Relaxed crystal structures

SnTaSe2 (P-6m2), relaxed in r2SCAN:
{"group": "P-6m2", "cell": {"a": 3.438, "c": 9.238}, "sites": [["Sn", "1a", 0, 0, 0], ["Ta", "1d", "1/3", "2/3", 0.5], ["Se", "2g", 0, 0, 0.3205]]}

PbNbS2 (P-3m1), relaxed in r2SCAN:
{"group": "P-3m1", "cell": {"a": 3.388, "c": 17.957}, "sites": [["Pb", "2d", "1/3", "2/3", 0.0906], ["S", "2d", "1/3", "2/3", 0.2449], ["Nb", "2c", 0, 0, 0.3306], ["S", "2d", "1/3", "2/3", 0.4152]]}

SnNbS2 (P-3m1), relaxed in r2SCAN:
{"group": "P-3m1", "cell": {"a": 3.357, "c": 17.537}, "sites": [["Sn", "2d", "1/3", "2/3", 0.0881], ["S", "2d", "1/3", "2/3", 0.2379], ["Nb", "2c", 0, 0, 0.3265], ["S", "2d", "1/3", "2/3", 0.4139]]}

PbNbS2 (P3m1), relaxed in r2SCAN:
{"group": "P3m1", "cell": {"a": 3.384, "c": 44.802}, "sites": [["S", "1c", "2/3", "1/3", 0.034], ["Nb", "1a", 0, 0, 0.0679], ["S", "1c", "2/3", "1/3", 0.1023], ["Pb", "1c", "2/3", "1/3", 0.1636], ["Pb", "1b", "1/3", "2/3", 0.2376], ["S", "1b", "1/3", "2/3", 0.2999], ["Nb", "1c", "2/3", "1/3", 0.3339], ["S", "1b", "1/3", "2/3", 0.3683], ["Pb", "1b", "1/3", "2/3", 0.4346], ["S", "1b", "1/3", "2/3", 0.4993], ["Nb", "1a", 0, 0, 0.5336], ["S", "1b", "1/3", "2/3", 0.5678], ["Pb", "1b", "1/3", "2/3", 0.6332], ["S", "1b", "1/3", "2/3", 0.6984], ["Nb", "1c", "2/3", "1/3", 0.7326], ["S", "1b", "1/3", "2/3", 0.767], ["Pb", "1b", "1/3", "2/3", 0.8323], ["S", "1b", "1/3", "2/3", 0.8973], ["Nb", "1a", 0, 0, 0.932], ["S", "1b", "1/3", "2/3", 0.9658]]}

SnNbS2 (P3m1), relaxed in r2SCAN:
{"group": "P3m1", "cell": {"a": 3.351, "c": 43.685}, "sites": [["S", "1c", "2/3", "1/3", 0.0344], ["Nb", "1a", 0, 0, 0.0695], ["S", "1c", "2/3", "1/3", 0.1051], ["Sn", "1c", "2/3", "1/3", 0.1651], ["Sn", "1b", "1/3", "2/3", 0.2351], ["S", "1b", "1/3", "2/3", 0.2961], ["Nb", "1c", "2/3", "1/3", 0.3314], ["S", "1b", "1/3", "2/3", 0.3668], ["Sn", "1b", "1/3", "2/3", 0.432], ["S", "1b", "1/3", "2/3", 0.4957], ["Nb", "1a", 0, 0, 0.5312], ["S", "1b", "1/3", "2/3", 0.5666], ["Sn", "1b", "1/3", "2/3", 0.631], ["S", "1b", "1/3", "2/3", 0.6951], ["Nb", "1c", "2/3", "1/3", 0.7305], ["S", "1b", "1/3", "2/3", 0.766], ["Sn", "1b", "1/3", "2/3", 0.8309], ["S", "1b", "1/3", "2/3", 0.8942], ["Nb", "1a", 0, 0, 0.93], ["S", "1b", "1/3", "2/3", 0.9649]]}
